Relaxed point defects in HoBeSi (P4/nmm)

Each is one defect in a periodic cell, named by the atoms that it adds and removes. Nearby atoms may have rearranged, and its site needn't be the most stable one. Unless it was free, the lattice is the bulk crystal's, which may come from another functional.

One Ho vacancy (Be16Ho15Si16, net moment 7.3 μB), relaxed in r2SCAN:
47
Lattice="0 7.8084 -6.6018 7.8084 0 -6.6018 0 -7.8084 -6.6018" pbc="T T T"
Ho 6.858 -0.951 -17.588
Ho 4.879 0.976 -15.349
Si 6.827 -4.874 -14.606
Si 2.934 -0.982 -14.606
Si 6.84 -0.969 -14.495
Si 6.84 2.921 -14.495
Be 6.964 0.976 -13.255
Be 4.948 -4.847 -13.189
Be 6.799 -2.996 -13.189
Be 2.961 -2.86 -13.189
Be 4.812 -1.009 -13.189
Be 2.963 0.976 -13.236
Be 4.812 2.961 -13.189
Be 6.799 4.948 -13.189
Si 0.976 0.976 -12.014
Si 4.865 0.976 -11.856
Si 4.88 -2.928 -11.807
Si 4.88 4.88 -11.807
Ho 2.925 -4.884 -11.088
Ho 6.836 -0.973 -11.088
Ho 6.836 2.925 -11.088
Ho 6.858 -4.905 -10.986
Ho 2.903 -0.951 -10.986
Ho 2.903 2.903 -10.986
Ho 4.88 -2.928 -8.782
Ho 4.88 4.88 -8.782
Ho 0.976 -2.93 -8.748
Ho 4.882 0.976 -8.748
Ho 0.976 4.882 -8.748
Si 2.934 -4.874 -8.004
Si 6.827 -0.982 -8.004
Si 2.921 -0.969 -7.894
Si 2.921 2.921 -7.894
Be 0.976 -0.844 -6.653
Be 2.797 0.976 -6.653
Be 0.976 2.797 -6.653
Be 0.976 -4.846 -6.635
Be 2.961 -2.996 -6.587
Be 4.948 -1.009 -6.587
Be 6.798 0.976 -6.635
Be 0.976 6.798 -6.635
Si 0.976 -2.943 -5.254
Si 4.895 0.976 -5.254
Si 0.976 4.895 -5.254
Si 0.976 0.976 -5.158
Ho 2.925 -0.973 -4.486
Ho 0.976 0.976 -2.144

One Be vacancy (Be15Ho16Si16, net moment 8.8 μB), relaxed in r2SCAN:
47
Lattice="0 7.8084 -6.6018 7.8084 0 -6.6018 0 -7.8084 -6.6018" pbc="T T T"
Ho 6.814 -0.967 -17.616
Ho 4.83 0.976 -15.184
Si 6.808 -4.877 -14.55
Si 2.928 -1.051 -14.474
Si 6.857 -0.98 -14.55
Si 6.857 2.932 -14.55
Be 6.832 -2.928 -13.204
Be 4.943 -1.038 -13.204
Be 6.952 0.976 -13.194
Be 4.943 2.991 -13.204
Be 6.832 4.88 -13.204
Si 4.884 -2.953 -11.858
Si 0.901 0.976 -11.934
Si 4.955 0.976 -11.934
Si 4.884 4.905 -11.858
Ho 2.928 -0.926 -11.224
Ho 2.928 2.878 -11.224
Ho 6.814 -4.889 -11.014
Ho 6.851 -0.967 -11.014
Ho 6.851 2.92 -11.014
Ho 2.928 -4.87 -10.944
Ho 0.966 0.976 -8.861
Ho 4.89 0.976 -8.861
Ho 0.985 -2.91 -8.791
Ho 4.872 -2.91 -8.791
Ho 0.985 4.862 -8.791
Ho 4.872 4.862 -8.791
Si 2.928 -0.929 -8.008
Si 2.928 2.881 -8.008
Si 2.928 -4.805 -7.872
Si 6.808 -0.98 -7.948
Be 0.914 -4.818 -6.602
Be 2.928 -2.808 -6.611
Be 1.028 -0.924 -6.602
Be 4.829 -0.924 -6.602
Be 2.928 0.976 -6.602
Be 6.712 0.976 -6.592
Be 1.028 2.876 -6.602
Be 4.829 2.876 -6.602
Be 2.928 4.76 -6.611
Be 0.914 6.77 -6.602
Si 0.972 -2.904 -5.256
Si 0.972 4.856 -5.256
Si 1.023 0.976 -5.196
Si 4.833 0.976 -5.196
Ho 2.928 -0.986 -4.343
Ho 1.026 0.976 -1.98

One Si vacancy (Be16Ho16Si15, net moment 10.1 μB), relaxed in r2SCAN:
47
Lattice="0 7.8084 -6.6018 7.8084 0 -6.6018 0 -7.8084 -6.6018" pbc="T T T"
Ho 6.849 -0.959 -17.68
Ho 4.9 0.976 -15.406
Si 6.837 -0.971 -14.551
Si 6.837 2.923 -14.551
Si 6.832 -4.88 -14.493
Si 2.928 -0.976 -14.493
Be 6.848 -2.894 -13.201
Be 4.914 -0.96 -13.201
Be 3.045 0.976 -13.239
Be 6.852 0.976 -13.201
Be 4.914 2.912 -13.201
Be 6.848 4.846 -13.201
Si 4.876 0.976 -11.864
Si 4.88 -2.928 -11.839
Si 4.88 4.88 -11.839
Ho 6.849 -4.897 -11.078
Ho 2.911 -0.959 -11.078
Ho 2.911 2.911 -11.078
Ho 2.926 -4.882 -11.004
Ho 6.834 -0.974 -11.004
Ho 6.834 2.926 -11.004
Ho 0.976 -2.909 -8.805
Ho 4.88 -2.928 -8.782
Ho 0.976 0.976 -8.759
Ho 4.861 0.976 -8.805
Ho 0.976 4.861 -8.805
Ho 4.88 4.88 -8.782
Si 2.928 -4.88 -7.891
Si 2.923 -0.971 -7.949
Si 6.832 -0.976 -7.891
Si 2.923 2.923 -7.949
Be 0.976 -4.763 -6.638
Be 2.912 -2.894 -6.599
Be 0.976 -0.957 -6.599
Be 4.846 -0.96 -6.599
Be 2.909 0.976 -6.599
Be 6.715 0.976 -6.638
Be 0.976 2.909 -6.599
Be 4.846 2.912 -6.599
Be 2.912 4.846 -6.599
Be 0.976 6.715 -6.638
Si 0.976 -2.932 -5.262
Si 4.884 0.976 -5.262
Si 0.976 4.884 -5.262
Si 0.976 0.976 -5.235
Ho 2.926 -0.974 -4.402
Ho 0.976 0.976 -2.064
